Relaxed surfaces of NaAgSnTe2 (Pnma)

Miller indices refer to the conventional cell with roughly a = 16.6 Å, b = 4.5 Å, c = 7.8 Å. A slab's termination, or an adsorbate's site, needn't be the most stable one. Unless it was free, the lattice is the bulk crystal's, which may come from another functional.

A (100) slab (4 Ag, 4 Na, 4 Sn and 8 Te atoms), relaxed in r2SCAN+rVV10:
20
Lattice="4.4816 0 0 0 7.6672 0 0 0 29.7446" pbc="T T F"
Te 3.361 6.066 7.395
Na 1.12 0.613 8.11
Sn 1.12 4.459 8.661
Te 3.361 2.062 10.036
Ag 3.361 6.811 10.119
Ag 1.12 0.754 11.235
Te 1.12 5.525 11.44
Sn 3.361 3.329 12.804
Na 3.361 7.131 13.246
Te 1.12 1.587 14
Te 3.361 5.421 15.744
Na 1.12 3.297 16.499
Sn 1.12 7.162 16.94
Te 3.361 1.691 18.305
Ag 3.361 4.587 18.51
Ag 1.12 2.978 19.626
Te 1.12 5.896 19.709
Sn 3.361 0.625 21.084
Na 3.361 4.446 21.635
Te 1.12 2.232 22.35

A (101) slab (8 Ag, 8 Na, 8 Sn and 16 Te atoms), relaxed in r2SCAN+rVV10:
40
Lattice="4.4816 0 0 0 18.4019 0 0 0 29.6342" pbc="T T F"
Sn 1.12 6.907 7.568
Te 3.361 8.725 8.412
Sn 3.361 12.406 9.142
Te 3.361 15.376 9.201
Te 1.12 4.906 9.716
Na 1.12 17.72 9.691
Ag 3.361 6.582 10.352
Na 1.12 8.909 10.773
Ag 1.12 14.878 10.893
Te 1.12 11.936 11.105
Te 3.361 0.814 11.378
Na 3.361 3.814 11.828
Ag 3.361 16.44 11.916
Ag 1.12 6.228 12.256
Na 3.361 13.51 12.919
Te 3.361 7.924 12.969
Sn 1.12 0.436 13.467
Te 1.12 15.793 13.625
Te 1.12 4.081 14.15
Sn 1.12 10.054 14.433
Sn 3.361 5.919 15.201
Te 3.361 11.892 15.484
Te 3.361 0.18 16.009
Sn 3.361 15.537 16.168
Na 1.12 2.463 16.715
Te 1.12 8.049 16.665
Ag 3.361 9.745 17.378
Ag 1.12 17.935 17.719
Na 1.12 12.159 17.806
Te 1.12 15.159 18.256
Te 3.361 4.037 18.529
Ag 3.361 1.095 18.741
Na 3.361 7.064 18.861
Ag 1.12 9.391 19.282
Te 3.361 11.067 19.918
Na 3.361 16.655 19.943
Te 1.12 0.597 20.433
Sn 1.12 3.567 20.492
Te 1.12 7.248 21.222
Sn 3.361 9.066 22.066

A (001) slab (8 Ag, 8 Na, 8 Sn and 16 Te atoms), relaxed in r2SCAN+rVV10:
40
Lattice="4.4816 0 0 0 16.7285 0 0 0 33.0472" pbc="T T F"
Sn 1.12 1.942 7.467
Te 1.12 16 8.706
Te 3.361 3.268 8.961
Ag 3.361 0.558 9.969
Na 3.361 14.152 10.156
Na 1.12 2.547 11.233
Sn 3.361 6.339 11.333
Ag 1.12 16.224 11.583
Te 1.12 13.474 12.308
Te 3.361 9.011 12.563
Te 3.361 0.778 12.886
Te 1.12 5.082 12.922
Ag 1.12 7.876 13.896
Na 1.12 10.962 13.994
Sn 3.361 14.697 14.033
Sn 1.12 2.031 15.116
Na 3.361 5.82 15.192
Ag 3.361 8.907 15.463
Te 3.361 11.648 16.209
Te 1.12 15.974 16.272
Te 3.361 3.284 16.838
Te 1.12 7.609 16.775
Ag 3.361 0.542 17.584
Sn 1.12 10.396 17.931
Na 3.361 14.184 17.855
Sn 3.361 6.333 19.014
Na 1.12 2.598 19.053
Ag 1.12 16.24 19.151
Te 1.12 13.446 20.125
Te 3.361 9.142 20.161
Te 3.361 0.647 20.484
Te 1.12 5.11 20.74
Ag 1.12 7.86 21.464
Sn 3.361 14.703 21.714
Na 1.12 10.911 21.814
Na 3.361 5.788 22.891
Ag 3.361 8.922 23.078
Te 3.361 11.632 24.086
Te 1.12 7.635 24.342
Sn 1.12 10.306 25.58

A (201) slab (8 Ag, 8 Na, 8 Sn and 16 Te atoms), relaxed in r2SCAN+rVV10:
40
Lattice="4.4816 0 0 0 22.6934 0 0 0 24.7308" pbc="T T F"
Na 1.12 20.694 7.36
Te 3.361 18.299 7.519
Te 3.361 6.935 7.685
Sn 3.361 15.387 8.243
Na 3.361 3.108 8.298
Ag 1.12 5.677 8.523
Te 3.361 22.689 8.456
Sn 1.12 9.463 8.579
Te 3.361 11.53 8.851
Ag 1.12 18.333 9.273
Ag 3.361 20.157 9.787
Te 1.12 15.527 10.24
Te 1.12 3.641 10.338
Sn 1.12 0.212 10.613
Sn 3.361 5.982 10.567
Na 1.12 12.532 10.887
Te 1.12 8.37 11.4
Ag 3.361 10.214 11.351
Na 3.361 17.554 11.438
Te 1.12 20.006 11.62
Te 3.361 0.718 13.111
Na 1.12 3.169 13.293
Te 3.361 12.354 13.331
Ag 1.12 10.51 13.38
Na 3.361 8.192 13.843
Sn 3.361 20.512 14.118
Sn 1.12 14.742 14.164
Te 3.361 17.083 14.393
Te 3.361 5.197 14.491
Ag 1.12 0.567 14.944
Ag 3.361 2.391 15.458
Te 1.12 9.194 15.88
Sn 3.361 11.261 16.152
Ag 3.361 15.047 16.208
Te 1.12 20.728 16.275
Na 1.12 17.616 16.433
Sn 1.12 5.337 16.487
Te 1.12 13.789 17.046
Te 1.12 2.425 17.212
Na 3.361 0.03 17.371

A (102) slab (12 Ag, 12 Na, 12 Sn and 24 Te atoms), relaxed in r2SCAN+rVV10 with the first 38 atoms held:
60
Lattice="4.4816 0 0 0 34.3244 0 0 0 30.7182" pbc="T T F"
Na 1.12 31.125 11.926
Ag 1.12 19.39 12.051
Te 1.12 25.181 12.172
Ag 1.12 28.042 12.359
Te 3.361 6.26 12.575
Te 1.12 2.269 12.989
Te 3.361 20.887 13.051
Te 1.12 16.896 13.466
Ag 3.361 29.439 13.681
Sn 3.361 9.66 13.942
Te 3.361 32.3 13.868
Ag 3.361 3.767 13.989
Na 3.361 26.356 14.114
Te 3.361 12.649 14.544
Na 1.12 6.049 14.835
Na 3.361 0.802 14.942
Sn 3.361 18.459 14.894
Sn 1.12 22.716 14.884
Te 1.12 28.527 15.233
Na 1.12 14.819 15.663
Ag 1.12 3.084 15.788
Sn 1.12 31.515 15.835
Te 1.12 8.875 15.909
Ag 1.12 11.736 16.096
Te 3.361 24.279 16.312
Te 1.12 20.288 16.726
Te 3.361 4.582 16.788
Te 1.12 0.59 17.202
Ag 3.361 13.133 17.418
Te 3.361 15.994 17.605
Ag 3.361 21.785 17.726
Sn 3.361 27.679 17.679
Na 3.361 10.05 17.851
Te 3.361 30.667 18.281
Sn 3.361 2.154 18.63
Na 1.12 24.067 18.572
Na 3.361 18.821 18.679
Te 1.12 12.221 18.97
Sn 1.12 20.887 7.587
Te 3.361 22.525 8.746
Te 1.12 18.506 9.318
Ag 3.361 20.058 10.24
Sn 3.361 26.045 10.315
Te 3.361 28.959 10.829
Na 1.12 22.301 11.114
Na 3.361 17.059 11.219
Sn 1.12 4.664 11.35
Na 1.12 32.788 19.403
Sn 1.12 15.127 19.461
Ag 1.12 21.076 19.559
Te 1.12 26.893 19.633
Ag 1.12 29.737 19.832
Te 3.361 22.61 20.477
Te 1.12 18.581 21.015
Ag 3.361 31.133 21.17
Te 3.361 33.999 21.477
Na 3.361 28.016 21.593
Sn 3.361 20.222 22.178
Te 1.12 30.13 22.677
Sn 1.12 33.02 23.225
